Relaxed structures: R-3m CuRhO2(01-12) on Fd-3m C(111)

3 cells of CuRhO2(01-12) on 10 of C(111), with [20-2-1] along [2-31]; the film is strained by +2.4% and −2.5% in the plane and −0.3% along its normal. The learned potential PET-MAD placed the film on the substrate, for up to three pairs of terminations. DFT then relaxed up to 6 Å on each side of the interface, with the rest of the substrate held and the rest of the film rigid, and the same atoms of each slab alone.

The slab of Fd-3m C(111) alone (140 C and 10 H atoms), relaxed in r2SCAN+rVV10:
150
Lattice="-1.2582 6.5379 0 -7.5494 -4.3586 0 0 0 28" pbc="T T F"
H -7.548 -1.453 7.019
H -5.031 -1.453 7.019
H -6.289 0.726 7.019
H -3.773 0.726 7.019
H -1.257 0.726 7.019
H -7.548 2.905 7.019
H -5.031 2.905 7.019
H -2.515 2.905 7.019
H -3.773 5.085 7.019
H -1.257 5.085 7.019
C -6.291 -3.633 8.119
C -7.549 -1.453 8.119
C -5.032 -1.453 8.119
C -2.516 -1.453 8.119
C -6.291 0.726 8.119
C -3.774 0.726 8.119
C -1.258 0.726 8.119
C -5.032 2.905 8.119
C -2.516 2.905 8.119
C -1.258 5.085 8.119
C -7.549 -2.906 8.603
C -6.29 -0.727 8.603
C -3.774 -0.727 8.603
C -7.549 1.452 8.603
C -5.032 1.452 8.603
C -2.516 1.452 8.603
C -6.29 3.632 8.603
C -3.774 3.632 8.603
C -1.258 3.631 8.603
C -2.516 5.811 8.603
C -7.549 -2.906 10.145
C -5.033 -2.906 10.145
C -6.291 -0.727 10.145
C -3.775 -0.727 10.145
C -1.258 -0.727 10.145
C -7.549 1.453 10.145
C -5.033 1.453 10.145
C -2.516 1.453 10.145
C -3.775 3.632 10.145
C -1.258 3.632 10.145
C -6.291 -2.18 10.658
C -3.774 -2.18 10.658
C -7.549 0 10.658
C -5.033 -0.001 10.658
C -2.516 0 10.658
C -6.291 2.179 10.658
C -3.774 2.179 10.658
C -1.258 2.179 10.658
C -2.516 4.358 10.658
C -1.258 6.537 10.658
C -6.291 -2.179 12.195
C -3.775 -2.179 12.195
C -7.549 0 12.195
C -5.033 0 12.195
C -2.517 0 12.195
C 0 0 12.195
C -6.291 2.179 12.195
C -3.775 2.179 12.195
C -1.258 2.179 12.195
C -2.517 4.359 12.195
C -6.291 -3.632 12.709
C -7.549 -1.453 12.709
C -5.033 -1.453 12.709
C -2.517 -1.453 12.709
C -6.291 0.726 12.709
C -3.775 0.726 12.709
C -1.258 0.726 12.709
C -5.033 2.906 12.709
C -2.517 2.906 12.709
C -1.258 5.085 12.709
C -6.291 -3.632 14.25
C -7.549 -1.453 14.25
C -5.033 -1.453 14.25
C -2.517 -1.453 14.25
C -6.291 0.726 14.25
C -3.775 0.726 14.25
C -1.258 0.726 14.25
C -5.033 2.906 14.25
C -2.517 2.906 14.25
C -1.258 5.085 14.25
C -7.549 -2.906 14.764
C -5.033 -2.906 14.764
C -6.291 -0.726 14.764
C -3.775 -0.726 14.764
C -1.258 -0.726 14.764
C -7.549 1.453 14.764
C -5.033 1.453 14.764
C -2.516 1.453 14.764
C -3.775 3.632 14.764
C -1.258 3.632 14.764
C -7.549 -2.906 16.305
C -5.033 -2.906 16.305
C -6.291 -0.726 16.305
C -3.775 -0.726 16.305
C -1.258 -0.726 16.305
C -7.549 1.453 16.305
C -5.033 1.453 16.305
C -2.516 1.453 16.305
C -3.775 3.632 16.305
C -1.258 3.632 16.305
C -6.291 -2.179 16.818
C -3.775 -2.179 16.818
C -7.549 0 16.818
C -5.033 0 16.818
C -2.517 0 16.818
C 0 0 16.818
C -6.291 2.179 16.818
C -3.775 2.179 16.818
C -1.258 2.179 16.818
C -2.517 4.359 16.818
C -6.287 -2.179 18.374
C -7.546 -0.004 18.373
C -5.029 -0.003 18.372
C -2.512 -0.003 18.376
C -8.8 2.178 18.378
C -6.286 2.176 18.377
C -3.77 2.175 18.374
C -1.254 2.173 18.372
C -5.025 4.355 18.379
C -2.508 4.353 18.378
C -7.547 -1.456 18.855
C -5.027 -1.455 18.855
C -6.286 0.723 18.855
C -3.77 0.723 18.854
C -1.252 0.722 18.858
C -7.542 2.907 18.861
C -5.027 2.901 18.859
C -2.51 2.899 18.859
C -3.766 5.083 18.862
C -1.252 5.083 18.858
C -7.561 -1.436 20.536
C -6.305 0.746 20.54
C -3.788 0.743 20.532
C -2.53 2.924 20.541
C -6.306 -3.615 20.554
C -5.046 -1.437 20.552
C -2.53 -1.437 20.558
C -1.273 0.742 20.551
C -5.046 2.925 20.558
C -1.272 5.102 20.56
C -7.564 -2.889 20.813
C -5.045 -2.888 20.82
C -6.304 -0.708 20.809
C -3.787 -0.709 20.812
C -1.271 -0.71 20.82
C -7.562 1.471 20.818
C -5.045 1.471 20.808
C -2.531 1.47 20.807
C -3.786 3.65 20.819
C -1.271 3.649 20.81

The strained slab of R-3m CuRhO2(01-12) alone (27 Cu, 54 O and 27 Rh atoms), relaxed in r2SCAN+rVV10:
108
Lattice="-1.2582 6.5379 0 -7.5494 -4.3586 0 0 0 34.56" pbc="T T F"
O -1.704 -0.48 6.733
O -4.64 0.246 6.733
O -7.576 0.973 6.733
Rh -7.493 -4.029 7.171
Rh -2.88 1.056 7.171
Rh -5.816 1.782 7.171
Cu -5.145 -1.369 7.363
Cu -8.081 -0.642 7.363
Cu -3.467 4.443 7.363
O -5.696 -3.089 7.68
O -1.082 1.996 7.68
O -4.018 2.722 7.68
O -0.026 -0.004 9.134
O -2.962 0.723 9.134
O -5.898 1.449 9.134
Cu -3.504 -0.994 9.573
Cu -6.44 -0.268 9.573
Cu -1.827 4.817 9.573
Rh -1.186 1.579 9.668
Rh -4.121 2.306 9.668
Rh -7.057 3.032 9.668
O -6.96 -1.92 10.21
O -2.347 3.165 10.21
O -5.282 3.892 10.21
O -1.288 1.163 11.675
O -4.223 1.89 11.675
O -7.159 2.616 11.675
Rh -7.055 -2.332 12.215
Cu -1.813 -0.516 12.215
Cu -4.748 0.21 12.215
Cu -7.684 0.937 12.215
Rh -2.442 2.753 12.215
Rh -5.377 3.479 12.215
O -5.272 -1.47 12.754
O -8.208 -0.743 12.754
O -3.595 4.341 12.754
O -7.146 -2.787 14.208
O -2.533 2.298 14.208
O -5.469 3.025 14.208
Rh -5.364 -1.924 14.748
Cu -3.058 0.619 14.747
Cu -5.994 1.345 14.747
Rh -0.751 3.161 14.748
Rh -3.687 3.888 14.748
Cu -1.38 6.43 14.747
O -3.582 -1.062 15.287
O -6.518 -0.335 15.287
O -1.904 4.75 15.287
O -5.456 -2.379 16.741
O -0.842 2.707 16.741
O -3.778 3.433 16.741
Rh -3.674 -1.516 17.28
Rh -6.609 -0.789 17.28
Cu -1.367 1.027 17.28
Cu -4.303 1.754 17.28
Cu -7.239 2.48 17.28
Rh -1.996 4.296 17.28
O -1.891 -0.653 17.819
O -4.827 0.073 17.819
O -7.763 0.8 17.819
O -3.765 -1.97 19.273
O -6.701 -1.244 19.273
O -2.087 3.841 19.273
Cu -7.226 -2.923 19.812
Rh -1.983 -1.107 19.813
Rh -4.919 -0.381 19.813
Rh -7.855 0.346 19.813
Cu -2.612 2.162 19.812
Cu -5.548 2.888 19.812
O -3.136 0.482 20.352
O -6.072 1.208 20.352
O -1.458 6.293 20.352
O -5.01 -0.835 21.806
O -7.946 -0.109 21.806
O -3.333 4.976 21.806
Cu -5.535 -2.515 22.345
Rh -3.228 0.028 22.345
Rh -6.164 0.754 22.345
Cu -0.922 2.57 22.345
Cu -3.857 3.297 22.345
Rh -1.55 5.839 22.345
O -1.446 0.89 22.884
O -4.381 1.616 22.884
O -7.317 2.343 22.884
O -3.324 -0.384 24.353
O -6.26 0.343 24.353
O -1.646 5.428 24.353
Rh -1.547 0.477 24.892
Rh -4.483 1.203 24.892
Rh -7.419 1.93 24.892
Cu -3.847 -2.04 24.976
Cu -6.783 -1.314 24.976
Cu -2.17 3.772 24.976
O -7.321 -3.026 25.433
O -2.708 2.058 25.433
O -5.644 2.785 25.433
O -1.648 0.059 26.891
O -4.584 0.785 26.891
O -7.52 1.512 26.891
Cu -5.135 -0.937 27.21
Cu -8.071 -0.211 27.21
Cu -3.457 4.874 27.21
Rh -7.398 -3.359 27.399
Rh -2.785 1.727 27.399
Rh -5.72 2.453 27.399
O -5.637 -2.549 27.854
O -1.023 2.537 27.854
O -3.959 3.263 27.854
